Relaxed surfaces of ScTiHf8N12 (C2/m)

Miller indices refer to the conventional cell with roughly a = 5.5 Å, b = 9.5 Å, c = 10.9 Å, beta = 108.8°. A slab's termination, or an adsorbate's site, needn't be the most stable one. Unless it was free, the lattice is the bulk crystal's, which may come from another functional.

A (132) slab (40 Hf, 60 N, 5 Sc and 5 Ti atoms), relaxed in r2SCAN:
110
Lattice="9.4811 0 0 -3.0145 12.6048 0 0 0 24.227" pbc="T T F"
N 0.067 9.413 7.376
N 6.387 3.184 7.5
N 6.332 0.059 7.644
Hf 4.876 10.868 7.635
N 6.315 12.462 7.587
Hf 7.996 1.548 7.707
Hf 4.73 1.64 7.726
N -0.163 3.294 7.721
N 3.345 3.29 7.701
Hf 1.57 4.659 7.654
Hf 4.77 4.874 7.745
N 6.582 6.133 7.711
N 3.1 6.2 7.662
N 0.118 6.331 7.679
Hf -1.458 7.91 7.724
Hf 1.759 7.879 7.736
N 3.156 9.516 7.719
N 6.57 9.542 7.689
Sc 1.663 10.984 7.694
Hf -1.426 11.1 7.69
N 0.248 12.541 7.697
Ti 7.779 4.577 7.906
N 1.602 4.693 9.699
N 4.845 10.988 9.683
N 4.678 1.533 9.783
N 8.002 1.512 9.788
N 4.706 4.828 9.832
N -1.533 7.828 9.811
N 1.748 7.813 9.806
N -1.495 11.098 9.793
Hf 0.107 12.582 9.836
Hf 6.343 0.003 9.903
Hf 0.044 3.121 9.915
Hf 3.188 3.204 9.926
N 7.996 4.764 9.89
Hf 0.094 6.349 9.93
Hf 6.319 6.324 9.878
Hf 3.269 9.424 9.921
Hf 6.434 9.413 9.931
N 1.782 11.11 9.891
Sc 6.468 12.579 9.901
N 1.61 1.626 10.014
Ti 3.316 6.393 9.973
N 4.826 7.886 9.981
N 6.414 6.311 12.041
Hf 1.62 7.826 12.036
N 0.127 12.58 12.013
N 6.243 0.027 12.096
N 0.083 0.058 12.13
Sc 4.748 1.573 12.114
Hf 7.847 1.554 12.053
N -0.069 3.088 12.097
N 3.252 3.12 12.131
Hf 4.777 4.734 12.114
Hf 7.939 4.766 12.109
N -0.012 6.341 12.111
N 3.288 6.352 12.082
Ti -1.5 7.876 12.114
N 3.192 9.399 12.145
N 6.493 9.41 12.116
Hf -1.458 10.985 12.118
Hf 1.703 11.018 12.113
Hf 1.648 1.593 12.174
N 6.353 3.171 12.214
Hf 4.861 7.925 12.191
N 0.067 9.441 12.186
N 7.886 1.521 14.213
N 1.654 7.866 14.246
Hf 9.451 0.026 14.312
Hf 3.153 3.143 14.324
Sc 0.012 3.172 14.326
N 4.698 4.642 14.336
Hf 0.047 6.339 14.296
Hf 3.211 6.328 14.306
Hf 0.162 9.428 14.349
Ti 3.164 9.358 14.254
Hf 6.386 9.403 14.297
N -1.515 10.988 14.337
Hf 3.292 12.548 14.301
N 1.493 1.635 14.439
N 4.817 1.613 14.444
Hf 6.373 3.17 14.391
N 7.975 4.654 14.434
N -1.468 7.924 14.417
N 4.733 7.939 14.421
N 1.775 10.924 14.395
N 1.636 4.764 14.545
N 4.879 11.058 14.528
Ti -1.299 11.175 16.321
Hf 4.765 1.507 16.501
Hf 1.499 1.599 16.52
N 6.233 3.211 16.53
Hf 7.907 4.651 16.537
Sc 4.817 4.768 16.533
N -0.09 6.21 16.538
N 3.324 6.236 16.508
Hf -1.543 7.842 16.503
Hf 4.722 7.872 16.491
N 6.363 9.421 16.549
N -0.101 9.618 16.516
Hf 1.711 10.878 16.482
N -2.837 12.458 16.506
N 3.136 12.462 16.526
N 3.163 3.088 16.583
N 0.166 3.29 16.64
Hf 1.605 4.883 16.592
N 3.381 9.552 16.565
Hf 4.91 11.093 16.573
N 0.093 12.567 16.727
N 6.414 6.339 16.851

A (10-2) slab (40 Hf, 60 N, 5 Sc and 5 Ti atoms), relaxed in r2SCAN:
110
Lattice="9.502 0 0 0 12.7236 0 0 0 24.1416" pbc="T T F"
N 0 3.15 7.394
N 0 9.471 7.415
Sc 4.751 11.101 7.55
N 0 0.017 7.651
Hf 1.64 1.613 7.714
Hf 7.862 1.613 7.714
N 2.992 3.256 7.736
N 6.51 3.256 7.736
Ti 4.751 5.02 7.721
N 3.101 6.218 7.677
N 6.401 6.218 7.677
N 0 6.392 7.657
Hf 1.619 7.957 7.747
Hf 7.883 7.957 7.747
N 2.997 9.599 7.706
N 6.505 9.599 7.706
N 2.985 12.613 7.669
N 6.517 12.613 7.669
Hf 1.541 4.734 7.792
Hf 7.961 4.734 7.792
Hf 1.542 11.08 7.775
Hf 7.96 11.08 7.775
N 4.751 4.761 9.67
N 4.751 11.115 9.651
N 1.681 1.536 9.795
N 7.821 1.536 9.795
N 1.633 7.881 9.81
N 7.869 7.881 9.81
N 1.658 11.191 9.849
N 7.844 11.191 9.849
Hf 3.245 12.715 9.836
Hf 6.257 12.715 9.836
Sc 0 0.017 9.851
N 4.751 1.605 9.95
Hf 3.207 3.195 9.851
Hf 6.295 3.195 9.851
N 1.616 4.85 9.861
N 7.886 4.85 9.861
Ti 0 6.359 9.867
Hf 3.253 6.388 9.913
Hf 6.249 6.388 9.913
Hf 3.215 9.52 9.883
Hf 6.287 9.52 9.883
N 4.751 7.988 9.97
N 0 6.359 11.981
N 0 12.716 11.972
N 3.041 0.068 12.066
N 6.461 0.068 12.066
Hf 1.526 1.599 12.071
Sc 4.751 1.599 12.071
Hf 7.976 1.599 12.071
N 3.041 3.131 12.075
N 6.461 3.131 12.075
Hf 1.568 4.803 12.056
Hf 7.934 4.803 12.056
N 3.098 6.429 12.082
N 6.404 6.429 12.082
Hf 1.499 7.961 12.071
Ti 4.751 7.961 12.071
Hf 8.003 7.961 12.071
N 3.098 9.493 12.06
N 6.404 9.493 12.06
Hf 1.568 11.119 12.086
Hf 7.934 11.119 12.086
N 0 3.206 12.17
N 0 9.563 12.161
N 4.751 1.594 14.192
N 4.751 7.934 14.171
Hf 3.253 9.534 14.229
Hf 6.249 9.534 14.229
Hf 3.207 0.004 14.291
Hf 6.295 0.004 14.291
N 1.681 1.662 14.347
N 7.821 1.662 14.347
Sc 0 3.182 14.29
Hf 3.245 3.208 14.306
Hf 6.257 3.208 14.306
N 1.658 4.731 14.292
N 7.844 4.731 14.292
Hf 3.215 6.402 14.259
Hf 6.287 6.402 14.259
N 1.633 8.041 14.332
N 7.869 8.041 14.332
Ti 0 9.563 14.274
N 1.616 11.072 14.281
N 7.886 11.072 14.281
N 4.751 4.807 14.49
N 4.751 11.161 14.472
Hf 1.541 11.188 16.35
Hf 7.961 11.188 16.35
Hf 1.64 1.585 16.427
Hf 7.862 1.585 16.427
Hf 1.542 4.842 16.366
Hf 7.96 4.842 16.366
N 2.997 6.323 16.435
N 6.505 6.323 16.435
Hf 1.619 7.965 16.395
Hf 7.883 7.965 16.395
Ti 4.751 10.902 16.421
N 2.992 12.666 16.406
N 6.51 12.666 16.406
N 0 3.181 16.49
N 2.985 3.309 16.473
N 6.517 3.309 16.473
N 0 9.53 16.484
N 3.101 9.704 16.465
N 6.401 9.704 16.465
Sc 4.751 4.822 16.591
N 0 0.048 16.747
N 0 6.451 16.727
